Relaxed point defects in Ba2Y2Si2O9 (P21/c)

Each is one defect in a periodic cell, named by the atoms that it adds and removes. Nearby atoms may have rearranged, and its site needn't be the most stable one. Unless it was free, the lattice is the bulk crystal's, which may come from another functional.

F in place of one O atom (Ba16FO71Si16Y16, charge +1), relaxed in r2SCAN:
120
Lattice="-3.8901 0 -10.4359 0 -11.584 0 -15.2718 0 -0.0213" pbc="T T T"
O -14.091 -8.417 -10.278
O -6.433 -8.441 -10.276
O -10.867 -8.33 -10.161
O -18.529 -8.344 -10.148
Y -14.377 -4.469 -9.939
Y -6.751 -4.495 -9.933
Y -18.212 -4.517 -9.803
Y -10.592 -4.514 -9.785
O -12.549 -5.655 -9.356
O -4.918 -5.652 -9.357
O -16.231 -5.653 -9.295
O -8.593 -5.655 -9.297
O -6.777 -10.861 -9.164
O -18.192 -10.829 -9.234
O -14.417 -10.835 -9.152
O -10.528 -10.809 -9.244
O -16.295 -8.899 -9.228
O -8.638 -8.892 -9.22
Si -17.916 -9.266 -8.976
Si -14.664 -9.251 -9.019
Si -7.015 -9.272 -9.02
Si -10.264 -9.246 -8.974
Ba -4.819 -1.058 -8.866
Ba -16.319 -1.055 -8.786
Ba -8.697 -1.051 -8.764
Ba -12.451 -1.009 -8.754
O -14.322 -2.948 -8.208
O -6.68 -2.943 -8.227
O -10.651 -2.912 -8.093
O -3.05 -2.899 -8.099
O -14.269 -8.686 -7.559
O -6.612 -8.729 -7.554
O -10.598 -8.744 -7.465
O -2.972 -8.777 -7.438
Ba -4.834 -6.788 -6.953
Ba -16.23 -6.821 -6.918
Ba -12.466 -6.766 -6.929
Ba -8.588 -6.823 -6.896
Si -14.663 -3.447 -6.701
Si -6.986 -3.428 -6.705
Si -10.237 -3.45 -6.631
Si -2.647 -3.443 -6.635
O -10.469 -5.032 -6.463
O -2.875 -5.03 -6.475
O -16.289 -3.075 -6.463
F -4.73 -11.478 -6.364
O -16.317 -11.44 -6.39
O -8.709 -11.417 -6.369
O -14.4 -5.007 -6.429
O -6.741 -4.993 -6.433
O -8.609 -3.056 -6.437
O -12.378 -11.458 -6.322
Y -14.318 -10.321 -5.911
Y -6.802 -10.266 -5.852
Y -10.591 -10.262 -5.737
Y -2.744 -10.184 -5.667
O -6.343 -2.494 -5.555
O -14.067 -2.527 -5.513
O -10.811 -2.604 -5.376
O -3.225 -2.593 -5.386
O -16.013 -8.997 -5.084
O -5.047 -9.164 -4.95
O -8.299 -8.918 -5.049
O -12.757 -9.045 -4.947
Y -16.225 -1.334 -4.737
Y -8.64 -1.31 -4.712
Y -12.461 -1.277 -4.566
Y -4.818 -1.309 -4.447
O -6.756 -0.124 -4.168
O -4.813 -6.628 -4.09
O -14.426 -0.126 -4.149
O -10.471 -0.13 -4.07
O -2.852 -0.127 -4.107
O -10.524 -8.502 -4.017
O -2.878 -8.483 -3.958
O -12.403 -6.567 -4.032
O -16.28 -6.541 -4.027
O -8.689 -6.521 -3.949
Si -4.522 -8.176 -3.775
Si -16.522 -8.111 -3.817
Si -12.147 -8.129 -3.763
Si -8.912 -8.103 -3.792
Ba -2.946 -4.788 -3.58
Ba -14.323 -4.802 -3.527
Ba -6.701 -4.825 -3.536
Ba -10.576 -4.729 -3.546
O -16.22 -2.865 -3.031
O -8.534 -2.833 -2.993
O -12.558 -2.866 -2.886
O -4.895 -2.926 -2.884
O -16.092 -8.656 -2.368
O -8.502 -8.668 -2.341
O -12.476 -8.632 -2.255
O -4.869 -8.645 -2.261
Ba -14.335 -10.588 -1.725
Ba -6.721 -10.584 -1.692
Ba -10.471 -10.526 -1.666
Ba -2.828 -10.514 -1.679
Si -1.259 -2.356 -1.503
Si -8.885 -2.337 -1.485
Si -12.134 -2.326 -1.426
Si -4.494 -2.349 -1.426
O -4.718 -0.756 -1.373
O -10.507 -2.711 -1.253
O -1.013 -0.785 -1.25
O -12.363 -0.742 -1.256
O -10.574 -5.933 -1.158
O -2.943 -5.949 -1.169
O -2.874 -2.729 -1.222
O -8.632 -0.771 -1.225
O -14.245 -5.929 -1.1
O -6.611 -5.92 -1.099
Y -8.582 -7.062 -0.659
Y -0.936 -7.071 -0.646
Y -12.418 -7.114 -0.523
Y -4.807 -7.12 -0.521
O -8.28 -3.242 -0.293
O -0.62 -3.233 -0.309
O -12.698 -3.167 -0.167
O -5.089 -3.141 -0.157

F in place of one O atom (Ba16FO71Si16Y16, charge -1), loosely relaxed in r2SCAN:
120
Lattice="-3.8901 0 -10.4359 0 -11.584 0 -15.2718 0 -0.0213" pbc="T T T"
O -14.087 -8.375 -10.279
O -6.507 -8.313 -10.315
O -10.89 -8.323 -10.192
O -18.544 -8.318 -10.116
Y -14.339 -4.458 -9.937
Y -6.664 -4.475 -9.93
Y -18.214 -4.489 -9.774
Y -10.558 -4.45 -9.835
O -6.956 -10.799 -9.595
O -12.514 -5.649 -9.371
O -8.589 -5.578 -9.351
O -10.468 -10.787 -9.284
O -4.886 -5.666 -9.344
O -16.221 -5.631 -9.276
O -18.198 -10.792 -9.185
O -14.408 -10.817 -9.207
O -16.287 -8.878 -9.237
O -8.672 -8.765 -9.167
Si -7.064 -9.269 -9.13
Si -17.906 -9.234 -8.952
Si -14.652 -9.237 -9.031
Si -10.286 -9.221 -8.992
Ba -16.357 -1.049 -8.781
Ba -12.367 -0.999 -8.75
Ba -4.934 -0.96 -8.716
Ba -8.584 -1.014 -8.573
O -6.64 -3.078 -8.182
O -14.275 -2.952 -8.206
O -3.089 -2.892 -8.069
O -10.603 -2.98 -8.048
O -6.556 -8.884 -7.645
O -14.26 -8.69 -7.564
O -10.681 -8.741 -7.491
O -2.924 -8.728 -7.414
Ba -8.601 -6.884 -6.959
Ba -4.85 -6.848 -6.963
Ba -16.225 -6.813 -6.912
Ba -12.449 -6.755 -6.934
Si -14.646 -3.449 -6.708
Si -10.179 -3.484 -6.582
Si -6.93 -3.513 -6.649
Si -2.646 -3.441 -6.621
O -2.881 -5.03 -6.466
O -16.273 -3.092 -6.511
O -16.283 -11.439 -6.399
O -10.412 -5.062 -6.359
O -6.803 -5.11 -6.426
O -14.378 -5.009 -6.427
O -8.549 -3.072 -6.353
O -12.403 -11.454 -6.309
F -4.51 -11.514 -6.252
O -8.92 -11.368 -6.289
Y -6.808 -10.377 -5.885
Y -14.324 -10.328 -5.905
Y -10.644 -10.197 -5.693
Y -2.728 -10.192 -5.659
O -6.157 -2.758 -5.458
O -14.066 -2.549 -5.498
O -10.783 -2.602 -5.358
O -3.134 -2.586 -5.336
O -15.997 -8.992 -5.081
O -8.402 -8.908 -5.111
O -4.995 -9.205 -4.972
O -12.794 -9.007 -4.925
Y -16.241 -1.345 -4.737
Y -8.709 -1.284 -4.702
Y -12.47 -1.271 -4.561
Y -4.807 -1.342 -4.371
O -6.796 -0.197 -4.189
O -4.817 -6.653 -4.137
O -14.416 -0.127 -4.13
O -2.753 -0.129 -4.1
O -16.235 -6.543 -4.028
O -12.425 -6.545 -3.99
O -10.554 -0.12 -4.016
O -10.568 -8.505 -3.928
O -2.856 -8.466 -3.933
O -8.712 -6.541 -3.873
Si -4.518 -8.194 -3.799
Si -16.495 -8.109 -3.815
Si -8.935 -8.129 -3.798
Si -12.189 -8.111 -3.722
Ba -6.709 -4.848 -3.595
Ba -2.943 -4.825 -3.623
Ba -14.333 -4.767 -3.508
Ba -10.575 -4.731 -3.529
O -16.275 -2.869 -3.005
O -8.536 -2.837 -2.978
O -4.839 -3.118 -2.902
O -12.583 -2.851 -2.874
O -8.485 -8.72 -2.364
O -16.055 -8.649 -2.366
O -4.878 -8.632 -2.278
O -12.538 -8.618 -2.22
O -4.723 -0.786 -1.903
Ba -2.813 -10.509 -1.757
Ba -14.353 -10.627 -1.667
Ba -6.694 -10.608 -1.697
Ba -10.485 -10.508 -1.647
Si -1.3 -2.351 -1.473
Si -8.902 -2.328 -1.482
Si -4.528 -2.343 -1.516
Si -12.146 -2.317 -1.417
O -10.525 -2.706 -1.274
O -10.573 -5.917 -1.156
O -2.9 -5.911 -1.201
O -8.649 -0.763 -1.224
O -1.008 -0.795 -1.231
O -12.363 -0.736 -1.227
O -14.229 -5.902 -1.086
O -6.599 -5.892 -1.12
O -2.926 -2.662 -1.14
Y -0.919 -7.052 -0.659
Y -8.556 -7.045 -0.698
Y -12.407 -7.085 -0.503
Y -4.761 -7.075 -0.543
O -0.686 -3.303 -0.318
O -8.347 -3.234 -0.264
O -12.698 -3.165 -0.159
O -5.254 -2.905 -0.208

F in place of one O atom (Ba16FO71Si16Y16, atomic moments summing to 0.5 μB), loosely relaxed in r2SCAN:
120
Lattice="-3.8901 0 -10.4359 0 -11.584 0 -15.2718 0 -0.0213" pbc="T T T"
O -14.092 -8.385 -10.272
O -6.499 -8.321 -10.32
O -10.908 -8.35 -10.182
O -18.549 -8.346 -10.13
Y -14.336 -4.458 -9.93
Y -6.643 -4.479 -9.917
Y -18.208 -4.503 -9.774
Y -10.562 -4.454 -9.831
O -6.922 -10.803 -9.539
O -12.514 -5.647 -9.364
O -10.449 -10.809 -9.287
O -4.882 -5.678 -9.335
O -16.22 -5.634 -9.279
O -8.576 -5.57 -9.343
O -18.195 -10.818 -9.195
O -14.397 -10.823 -9.165
O -16.289 -8.898 -9.242
O -8.669 -8.775 -9.187
Si -7.058 -9.258 -9.125
Si -17.91 -9.255 -8.962
Si -14.654 -9.24 -9.02
Si -10.277 -9.239 -8.993
Ba -16.34 -1.051 -8.787
Ba -12.374 -0.998 -8.757
Ba -4.91 -0.97 -8.739
Ba -8.608 -1.037 -8.6
O -6.649 -3.036 -8.185
O -14.284 -2.93 -8.203
O -10.609 -2.958 -8.053
O -3.079 -2.875 -8.08
O -6.565 -8.863 -7.638
O -14.27 -8.677 -7.556
O -10.658 -8.763 -7.485
O -2.935 -8.751 -7.424
Ba -8.6 -6.87 -6.95
Ba -4.844 -6.85 -6.952
Ba -16.23 -6.816 -6.916
Ba -12.447 -6.755 -6.939
Si -14.65 -3.451 -6.711
Si -6.94 -3.495 -6.657
Si -10.186 -3.471 -6.589
Si -2.65 -3.433 -6.63
O -14.382 -5.014 -6.453
O -2.893 -5.023 -6.488
O -16.277 -3.095 -6.503
O -16.283 -11.454 -6.398
O -10.417 -5.051 -6.382
O -6.784 -5.087 -6.438
O -8.557 -3.059 -6.364
O -12.403 -11.466 -6.318
F -4.556 -11.506 -6.251
O -8.875 -11.394 -6.288
Y -6.807 -10.362 -5.879
Y -14.325 -10.33 -5.909
Y -10.641 -10.231 -5.705
Y -2.724 -10.203 -5.666
O -6.195 -2.689 -5.481
O -14.069 -2.562 -5.492
O -10.786 -2.602 -5.355
O -3.148 -2.585 -5.345
O -16.003 -9.005 -5.085
O -8.337 -8.905 -5.093
O -5.037 -9.197 -4.948
O -12.781 -9.029 -4.929
Y -16.238 -1.358 -4.732
Y -8.725 -1.293 -4.668
Y -12.479 -1.279 -4.56
Y -4.803 -1.336 -4.352
O -6.801 -0.193 -4.191
O -4.813 -6.646 -4.123
O -14.421 -0.132 -4.138
O -2.757 -0.131 -4.105
O -10.548 -8.499 -3.987
O -2.867 -8.473 -3.957
O -12.419 -6.555 -4.014
O -16.243 -6.55 -4.044
O -10.549 -0.125 -4.014
O -8.709 -6.534 -3.905
Si -4.523 -8.19 -3.788
Si -16.506 -8.115 -3.825
Si -8.92 -8.12 -3.804
Si -12.17 -8.117 -3.742
Ba -6.708 -4.843 -3.581
Ba -2.938 -4.814 -3.62
Ba -14.33 -4.779 -3.511
Ba -10.58 -4.729 -3.528
O -16.275 -2.864 -2.982
O -8.543 -2.847 -2.965
O -4.835 -3.118 -2.895
O -12.583 -2.854 -2.875
O -8.499 -8.7 -2.358
O -16.073 -8.649 -2.372
O -4.866 -8.626 -2.263
O -12.501 -8.617 -2.234
O -4.726 -0.775 -1.903
Ba -14.347 -10.611 -1.695
Ba -6.707 -10.591 -1.717
Ba -2.811 -10.51 -1.745
Ba -10.483 -10.51 -1.644
Si -8.908 -2.332 -1.471
Si -4.534 -2.333 -1.511
Si -1.303 -2.345 -1.451
Si -12.154 -2.315 -1.417
O -10.533 -2.702 -1.256
O -2.892 -5.903 -1.193
O -8.645 -0.766 -1.225
O -0.995 -0.79 -1.202
O -12.372 -0.732 -1.234
O -14.229 -5.909 -1.089
O -10.564 -5.919 -1.15
O -6.596 -5.896 -1.112
O -2.933 -2.646 -1.12
Y -8.555 -7.051 -0.682
Y -0.912 -7.058 -0.662
Y -12.396 -7.089 -0.507
Y -4.75 -7.065 -0.543
O -0.694 -3.289 -0.285
O -8.35 -3.233 -0.252
O -12.723 -3.154 -0.16
O -5.287 -2.871 -0.208
